Relaxed structures from a DFT study of the ligand transfer O* + TiF4 → O-TiF3* + F*, which hands F to a top Hf atom (originally bonded to 5 O) on bare amorphous HfO2

They can include metastable forms and reference structures, such as a clean host or a free molecule. Learned potentials proposed many of the starting structures, and made any amorphous part.

A slab (F4H6Hf28O59Ti), relaxed in r2SCAN+rVV10 with the first 49 atoms held:
98
Lattice="11.0452 0 0 -0.3012 10.8186 0 0 0 27.5" pbc="T T F"
H 3.936 6.808 6
O 4.147 7.473 6.655
H 0.503 1.544 7.021
H 2.618 3.776 7.005
O 1.034 0.885 7.479
O 1.971 3.436 7.627
H 6.892 8.544 7.691
O 1.544 9.102 7.869
O 9.528 8.735 8.066
Hf 3.057 7.979 8.209
H 4.377 10.627 8.22
O 2.018 6.307 8.3
O 4.565 9.685 8.312
O 6.901 8.257 8.61
Hf -0.088 9.996 8.559
O 10.165 4.413 8.75
Hf 2.333 1.742 8.914
O 4.261 1.958 8.916
Hf 1.026 4.792 8.981
H 6.879 6.044 8.958
O 9.872 0.572 9.287
O 6.962 5.309 9.578
O 7.571 2.533 9.751
Hf 8.725 8.243 9.782
O 1.72 0.124 9.932
Hf 5.617 9.168 10.042
O 1.548 3.061 10.13
Hf 8.717 4.309 10.109
O 3.958 7.954 10.117
Hf 5.618 2.347 10.356
O 9.403 6.454 10.389
O 10.53 9.066 10.431
O 5.564 0.263 10.567
Hf 8.797 1.012 10.78
O 7.66 9.826 10.836
O 0.983 5.385 10.872
O 5.046 4.194 10.951
O 6.887 7.56 10.973
O 9.74 2.813 11.215
Hf 6.206 5.764 11.69
O 1.466 8.172 11.661
Hf 0.733 10.249 11.7
Hf -0.152 6.857 11.828
Hf 0.517 3.438 11.92
O 7.726 4.499 11.956
O 4.279 2.079 12.061
O 6.846 1.814 12.203
Hf 3.387 7.977 12.179
O 5.192 9.052 12.168
O 9.937 0.196 12.287
O 4.176 6.13 12.331
O 0.994 1.492 12.368
O 2.813 10.217 12.527
Hf 5.162 0.306 12.643
O 10.337 5.077 12.636
Hf 3.999 3.96 12.744
Hf 7.383 8.715 12.757
O 9.425 8.086 12.855
O 2.03 4.129 13.153
O 6.766 6.888 13.423
Hf 7.442 3.107 13.648
O 6.682 10.445 13.584
O 5.755 4.408 13.661
O 0.446 9.911 13.712
Hf 10.746 1.047 14.024
O 0.481 6.879 14.044
O -0.065 3.127 14.168
O 2.943 8.112 14.17
O 8.751 1.664 14.413
O 4.46 0.225 14.541
O 3.798 2.886 14.544
Hf 10.388 5.167 14.632
O 8.39 4.704 14.693
Hf 2.294 10.116 14.678
Hf 10.232 8.551 14.802
O 7.938 8.668 14.934
Hf 1.917 3.283 15.016
O 1.56 1.239 15.086
O 6.281 2.412 15.198
Hf 7.547 6.504 15.222
Hf 7.66 10.776 15.281
O 3.399 5.223 15.411
O 9.685 10.45 15.427
Hf 2.113 6.771 15.565
O 9.544 6.79 15.684
Hf 5.072 4.134 15.786
O 0.924 4.907 15.841
O 1.094 8.794 15.877
Hf 4.956 1.058 16.298
O 6.256 5.657 16.35
F 3.53 7.858 16.621
O 6.633 0.124 16.7
O 3.029 10.472 16.732
O 4.49 2.795 17.128
F 1.516 7.06 17.535
Ti 2.191 9.068 17.637
F 0.766 9.783 18.393
F 3.171 8.834 19.08

A slab (F4H6Hf28O59Ti), relaxed in r2SCAN+rVV10 with the first 49 atoms held:
98
Lattice="11.0452 0 0 -0.3012 10.8186 0 0 0 27.5" pbc="T T F"
H 3.936 6.808 6
O 4.147 7.473 6.655
H 0.503 1.544 7.021
H 2.618 3.776 7.005
O 1.034 0.885 7.479
O 1.971 3.436 7.627
H 6.892 8.544 7.691
O 1.544 9.102 7.869
O 9.528 8.735 8.066
Hf 3.057 7.979 8.209
H 4.377 10.627 8.22
O 2.018 6.307 8.3
O 4.565 9.685 8.312
O 6.901 8.257 8.61
Hf -0.088 9.996 8.559
O 10.165 4.413 8.75
Hf 2.333 1.742 8.914
O 4.261 1.958 8.916
Hf 1.026 4.792 8.981
H 6.879 6.044 8.958
O 9.872 0.572 9.287
O 6.962 5.309 9.578
O 7.571 2.533 9.751
Hf 8.725 8.243 9.782
O 1.72 0.124 9.932
Hf 5.617 9.168 10.042
O 1.548 3.061 10.13
Hf 8.717 4.309 10.109
O 3.958 7.954 10.117
Hf 5.618 2.347 10.356
O 9.403 6.454 10.389
O 10.53 9.066 10.431
O 5.564 0.263 10.567
Hf 8.797 1.012 10.78
O 7.66 9.826 10.836
O 0.983 5.385 10.872
O 5.046 4.194 10.951
O 6.887 7.56 10.973
O 9.74 2.813 11.215
Hf 6.206 5.764 11.69
O 1.466 8.172 11.661
Hf 0.733 10.249 11.7
Hf -0.152 6.857 11.828
Hf 0.517 3.438 11.92
O 7.726 4.499 11.956
O 4.279 2.079 12.061
O 6.846 1.814 12.203
Hf 3.387 7.977 12.179
O 5.192 9.052 12.168
O 9.969 0.198 12.28
O 4.157 6.138 12.325
O 1.016 1.502 12.384
O 10.311 5.05 12.611
O 2.822 10.195 12.579
Hf 5.153 0.31 12.672
Hf 3.975 3.968 12.72
Hf 7.383 8.71 12.748
O 9.416 8.081 12.819
O 2.005 4.166 13.166
O 6.756 6.887 13.42
Hf 7.423 3.111 13.65
O 5.737 4.423 13.633
O 6.68 10.446 13.561
O 0.466 9.921 13.717
O 0.486 6.84 13.946
Hf 10.779 1.057 14.03
O -0.038 3.134 14.22
O 3.042 8.103 14.246
O 8.776 1.681 14.372
O 3.782 2.941 14.502
O 4.454 0.309 14.581
Hf 10.368 5.15 14.602
O 8.377 4.704 14.687
Hf 2.289 10.123 14.717
Hf 10.243 8.547 14.788
O 7.937 8.667 14.92
Hf 1.94 3.339 15.048
O 1.601 1.242 15.127
O 6.28 2.457 15.224
Hf 7.542 6.515 15.215
Hf 7.71 10.78 15.229
O 3.363 5.247 15.439
O 9.719 10.457 15.416
Hf 2.042 6.839 15.464
O 9.547 6.775 15.648
Hf 5.052 4.153 15.761
O 0.965 8.598 15.831
O 0.903 4.999 15.86
O 6.238 5.675 16.335
Hf 5.031 1.054 16.411
O 3.181 10.215 16.607
O 6.781 0.198 16.674
O 4.428 2.815 17.09
F 2.985 7.565 17.185
F 5.321 8.464 17.926
Ti 3.741 9.248 18.019
F 4.819 0.141 18.438
F 2.74 9.093 19.452

A slab (F4H6Hf28O59Ti), relaxed in r2SCAN+rVV10 with the first 49 atoms held:
98
Lattice="11.0452 0 0 -0.3012 10.8186 0 0 0 27.5" pbc="T T F"
H 3.936 6.808 6
O 4.147 7.473 6.655
H 0.503 1.544 7.021
H 2.618 3.776 7.005
O 1.034 0.885 7.479
O 1.971 3.436 7.627
H 6.892 8.544 7.691
O 1.544 9.102 7.869
O 9.528 8.735 8.066
Hf 3.057 7.979 8.209
H 4.377 10.627 8.22
O 2.018 6.307 8.3
O 4.565 9.685 8.312
O 6.901 8.257 8.61
Hf -0.088 9.996 8.559
O 10.165 4.413 8.75
Hf 2.333 1.742 8.914
O 4.261 1.958 8.916
Hf 1.026 4.792 8.981
H 6.879 6.044 8.958
O 9.872 0.572 9.287
O 6.962 5.309 9.578
O 7.571 2.533 9.751
Hf 8.725 8.243 9.782
O 1.72 0.124 9.932
Hf 5.617 9.168 10.042
O 1.548 3.061 10.13
Hf 8.717 4.309 10.109
O 3.958 7.954 10.117
Hf 5.618 2.347 10.356
O 9.403 6.454 10.389
O 10.53 9.066 10.431
O 5.564 0.263 10.567
Hf 8.797 1.012 10.78
O 7.66 9.826 10.836
O 0.983 5.385 10.872
O 5.046 4.194 10.951
O 6.887 7.56 10.973
O 9.74 2.813 11.215
Hf 6.206 5.764 11.69
O 1.466 8.172 11.661
Hf 0.733 10.249 11.7
Hf -0.152 6.857 11.828
Hf 0.517 3.438 11.92
O 7.726 4.499 11.956
O 4.279 2.079 12.061
O 6.846 1.814 12.203
Hf 3.387 7.977 12.179
O 5.192 9.052 12.168
O 9.944 0.197 12.285
O 4.163 6.133 12.33
O 0.994 1.496 12.373
O 2.814 10.193 12.534
Hf 5.162 0.308 12.64
O 10.328 5.068 12.629
Hf 3.986 3.965 12.737
O 9.413 8.085 12.842
Hf 7.379 8.712 12.76
O 2.013 4.145 13.163
O 6.755 6.884 13.424
O 5.747 4.402 13.649
O 6.678 10.446 13.582
Hf 7.432 3.099 13.654
O 0.444 9.906 13.722
Hf 10.744 1.044 14.03
O 0.477 6.879 13.997
O -0.061 3.131 14.201
O 3.034 8.104 14.235
O 8.752 1.664 14.41
O 4.448 0.263 14.521
O 3.779 2.895 14.516
Hf 10.38 5.161 14.62
O 8.388 4.696 14.689
Hf 2.292 10.131 14.712
Hf 10.21 8.553 14.799
O 7.923 8.664 14.935
Hf 1.921 3.292 15.032
O 1.567 1.241 15.082
O 6.28 2.406 15.202
Hf 7.535 6.489 15.219
Hf 7.644 10.783 15.283
O 3.417 5.236 15.37
O 9.669 10.448 15.421
Hf 2.119 6.77 15.456
O 9.537 6.78 15.662
Hf 5.07 4.083 15.775
O 0.934 4.967 15.844
O 1.028 8.713 15.89
Hf 4.89 0.968 16.337
O 6.242 5.629 16.337
O 3.039 10.38 16.641
O 6.608 0.089 16.696
O 4.413 2.746 17.09
F 2.85 7.485 17.156
Ti 1.753 9.297 17.797
F 0.681 10.685 17.996
F 0.616 8.057 18.41
F 2.865 9.387 19.161

A slab (F4H6Hf28O59Ti), relaxed in r2SCAN+rVV10 with the first 49 atoms held:
98
Lattice="11.0452 0 0 -0.3012 10.8186 0 0 0 27.5" pbc="T T F"
H 3.936 6.808 6
O 4.147 7.473 6.655
H 0.503 1.544 7.021
H 2.618 3.776 7.005
O 1.034 0.885 7.479
O 1.971 3.436 7.627
H 6.892 8.544 7.691
O 1.544 9.102 7.869
O 9.528 8.735 8.066
Hf 3.057 7.979 8.209
H 4.377 10.627 8.22
O 2.018 6.307 8.3
O 4.565 9.685 8.312
O 6.901 8.257 8.61
Hf -0.088 9.996 8.559
O 10.165 4.413 8.75
Hf 2.333 1.742 8.914
O 4.261 1.958 8.916
Hf 1.026 4.792 8.981
H 6.879 6.044 8.958
O 9.872 0.572 9.287
O 6.962 5.309 9.578
O 7.571 2.533 9.751
Hf 8.725 8.243 9.782
O 1.72 0.124 9.932
Hf 5.617 9.168 10.042
O 1.548 3.061 10.13
Hf 8.717 4.309 10.109
O 3.958 7.954 10.117
Hf 5.618 2.347 10.356
O 9.403 6.454 10.389
O 10.53 9.066 10.431
O 5.564 0.263 10.567
Hf 8.797 1.012 10.78
O 7.66 9.826 10.836
O 0.983 5.385 10.872
O 5.046 4.194 10.951
O 6.887 7.56 10.973
O 9.74 2.813 11.215
Hf 6.206 5.764 11.69
O 1.466 8.172 11.661
Hf 0.733 10.249 11.7
Hf -0.152 6.857 11.828
Hf 0.517 3.438 11.92
O 7.726 4.499 11.956
O 4.279 2.079 12.061
O 6.846 1.814 12.203
Hf 3.387 7.977 12.179
O 5.192 9.052 12.168
O 9.979 0.204 12.266
O 4.17 6.135 12.331
O 1.026 1.509 12.431
O 10.3 5.04 12.595
O 2.813 10.181 12.559
Hf 5.162 0.302 12.652
Hf 7.382 8.71 12.748
Hf 3.983 3.947 12.763
O 9.402 8.111 12.817
O 2.023 4.143 13.138
O 6.765 6.877 13.413
O 6.705 10.463 13.546
Hf 7.47 3.126 13.607
O 5.749 4.402 13.651
O 0.489 9.95 13.723
O 0.432 6.883 13.909
Hf 10.75 1.064 14.029
O -0.039 3.152 14.246
O 3.085 8.106 14.262
O 8.769 1.675 14.374
O 4.499 0.11 14.554
O 3.769 2.808 14.605
Hf 10.359 5.187 14.582
O 8.37 4.722 14.696
Hf 2.315 10.015 14.721
Hf 10.264 8.546 14.777
O 7.893 8.668 14.931
O 6.31 2.439 15.139
Hf 1.913 3.389 15.106
Hf 7.542 6.541 15.216
Hf 7.674 10.77 15.247
O 1.471 1.2 15.292
O 3.375 5.164 15.293
O 9.679 10.443 15.372
Hf 2.09 6.801 15.529
O 9.544 6.804 15.652
Hf 5.082 4.188 15.761
O 0.9 5.091 15.807
O 1.029 8.636 15.792
Hf 5.056 1.17 16.21
O 6.213 5.737 16.335
O 3.251 0.02 16.709
O 6.673 0.161 16.676
F 1.731 2.887 17.147
O 4.653 2.859 17.148
F 2.819 7.132 17.248
Ti 1.859 0.966 17.366
F 0.396 0.056 17.692
F 2.449 1.258 18.998

A slab (F4H6Hf28O59Ti), relaxed in r2SCAN+rVV10 with the first 49 atoms held:
98
Lattice="11.0452 0 0 -0.3012 10.8186 0 0 0 27.5" pbc="T T F"
H 3.936 6.808 6
O 4.147 7.473 6.655
H 0.503 1.544 7.021
H 2.618 3.776 7.005
O 1.034 0.885 7.479
O 1.971 3.436 7.627
H 6.892 8.544 7.691
O 1.544 9.102 7.869
O 9.528 8.735 8.066
Hf 3.057 7.979 8.209
H 4.377 10.627 8.22
O 2.018 6.307 8.3
O 4.565 9.685 8.312
O 6.901 8.257 8.61
Hf -0.088 9.996 8.559
O 10.165 4.413 8.75
Hf 2.333 1.742 8.914
O 4.261 1.958 8.916
Hf 1.026 4.792 8.981
H 6.879 6.044 8.958
O 9.872 0.572 9.287
O 6.962 5.309 9.578
O 7.571 2.533 9.751
Hf 8.725 8.243 9.782
O 1.72 0.124 9.932
Hf 5.617 9.168 10.042
O 1.548 3.061 10.13
Hf 8.717 4.309 10.109
O 3.958 7.954 10.117
Hf 5.618 2.347 10.356
O 9.403 6.454 10.389
O 10.53 9.066 10.431
O 5.564 0.263 10.567
Hf 8.797 1.012 10.78
O 7.66 9.826 10.836
O 0.983 5.385 10.872
O 5.046 4.194 10.951
O 6.887 7.56 10.973
O 9.74 2.813 11.215
Hf 6.206 5.764 11.69
O 1.466 8.172 11.661
Hf 0.733 10.249 11.7
Hf -0.152 6.857 11.828
Hf 0.517 3.438 11.92
O 7.726 4.499 11.956
O 4.279 2.079 12.061
O 6.846 1.814 12.203
Hf 3.387 7.977 12.179
O 5.192 9.052 12.168
O 9.923 0.179 12.293
O 4.163 6.134 12.301
O 0.974 1.476 12.361
O 10.33 5.034 12.613
O 2.801 10.211 12.569
Hf 5.144 0.292 12.665
Hf 7.395 8.725 12.737
Hf 4.005 3.967 12.785
O 9.407 8.076 12.825
O 2.051 4.025 13.154
O 6.776 6.906 13.41
Hf 7.509 3.155 13.609
O 5.789 4.45 13.621
O 6.663 10.448 13.587
O 0.447 9.89 13.674
O 0.469 6.875 13.916
Hf 10.758 1.044 14.014
O 3.091 8.126 14.218
O -0.045 3.106 14.255
O 8.757 1.655 14.37
Hf 10.43 5.164 14.601
O 4.432 0.123 14.655
O 3.885 2.818 14.697
O 8.421 4.747 14.674
Hf 2.235 10.058 14.662
Hf 10.295 8.537 14.795
O 7.972 8.673 14.922
O 1.6 1.135 15.056
Hf 1.943 3.206 15.123
O 3.509 5.294 15.085
Hf 7.629 6.573 15.184
Hf 7.728 10.757 15.244
O 6.418 2.7 15.261
O 9.746 10.449 15.421
Hf 2.145 6.776 15.464
Hf 5.149 4.375 15.736
O 9.62 6.792 15.679
O 1.006 5.019 15.753
O 1.086 8.676 15.776
Hf 5.114 1.333 16.132
O 6.278 5.883 16.341
O 6.709 0.278 16.593
F 2.164 3.082 17.129
F 2.842 7.047 17.211
O 4.715 3.123 17.256
O 3.731 0.721 17.467
Ti 3.445 2.164 18.454
F 1.947 2.006 19.395
F 4.603 2.163 19.786

A slab (F4H6Hf28O59Ti), relaxed in r2SCAN+rVV10 with the first 49 atoms held:
98
Lattice="11.0452 0 0 -0.3012 10.8186 0 0 0 27.5" pbc="T T F"
H 3.936 6.808 6
O 4.147 7.473 6.655
H 0.503 1.544 7.021
H 2.618 3.776 7.005
O 1.034 0.885 7.479
O 1.971 3.436 7.627
H 6.892 8.544 7.691
O 1.544 9.102 7.869
O 9.528 8.735 8.066
Hf 3.057 7.979 8.209
H 4.377 10.627 8.22
O 2.018 6.307 8.3
O 4.565 9.685 8.312
O 6.901 8.257 8.61
Hf -0.088 9.996 8.559
O 10.165 4.413 8.75
Hf 2.333 1.742 8.914
O 4.261 1.958 8.916
Hf 1.026 4.792 8.981
H 6.879 6.044 8.958
O 9.872 0.572 9.287
O 6.962 5.309 9.578
O 7.571 2.533 9.751
Hf 8.725 8.243 9.782
O 1.72 0.124 9.932
Hf 5.617 9.168 10.042
O 1.548 3.061 10.13
Hf 8.717 4.309 10.109
O 3.958 7.954 10.117
Hf 5.618 2.347 10.356
O 9.403 6.454 10.389
O 10.53 9.066 10.431
O 5.564 0.263 10.567
Hf 8.797 1.012 10.78
O 7.66 9.826 10.836
O 0.983 5.385 10.872
O 5.046 4.194 10.951
O 6.887 7.56 10.973
O 9.74 2.813 11.215
Hf 6.206 5.764 11.69
O 1.466 8.172 11.661
Hf 0.733 10.249 11.7
Hf -0.152 6.857 11.828
Hf 0.517 3.438 11.92
O 7.726 4.499 11.956
O 4.279 2.079 12.061
O 6.846 1.814 12.203
Hf 3.387 7.977 12.179
O 5.192 9.052 12.168
O 9.947 0.178 12.267
O 0.985 1.496 12.356
O 4.16 6.118 12.364
Hf 5.124 0.281 12.642
O 10.307 5.039 12.594
O 2.844 10.166 12.556
Hf 3.958 3.951 12.715
Hf 7.369 8.719 12.744
O 9.372 8.094 12.788
O 2.017 4.128 13.161
O 6.753 6.884 13.411
Hf 7.493 3.103 13.601
O 5.754 4.4 13.648
O 6.652 10.448 13.576
O 0.46 9.914 13.721
O 0.411 6.911 13.898
Hf 10.737 1.025 13.998
O -0.075 3.126 14.245
O 3.063 8.081 14.315
O 8.758 1.66 14.35
O 4.441 0.403 14.521
O 3.772 3.126 14.642
Hf 10.414 5.191 14.57
O 8.406 4.717 14.658
Hf 10.211 8.569 14.741
O 7.924 8.678 14.911
Hf 2.313 10.168 14.86
O 1.552 1.188 15.021
Hf 1.848 3.207 15.135
O 6.386 2.415 15.237
Hf 7.593 6.533 15.187
Hf 7.635 10.793 15.258
O 9.655 10.468 15.406
Hf 2.01 6.982 15.637
Hf 5.296 4.078 15.725
O 1.043 5.084 15.704
O 9.573 6.788 15.651
O 0.916 8.623 15.854
O 6.307 5.688 16.31
Hf 4.919 0.96 16.386
O 3.545 5.071 16.411
O 6.612 0.025 16.686
O 3.106 10.583 16.654
F 2.067 2.877 17.134
O 4.652 2.832 17.281
F 2.748 7.368 17.343
Ti 3.38 4.211 17.982
F 1.95 4.658 18.925
F 4.632 4.845 19.049
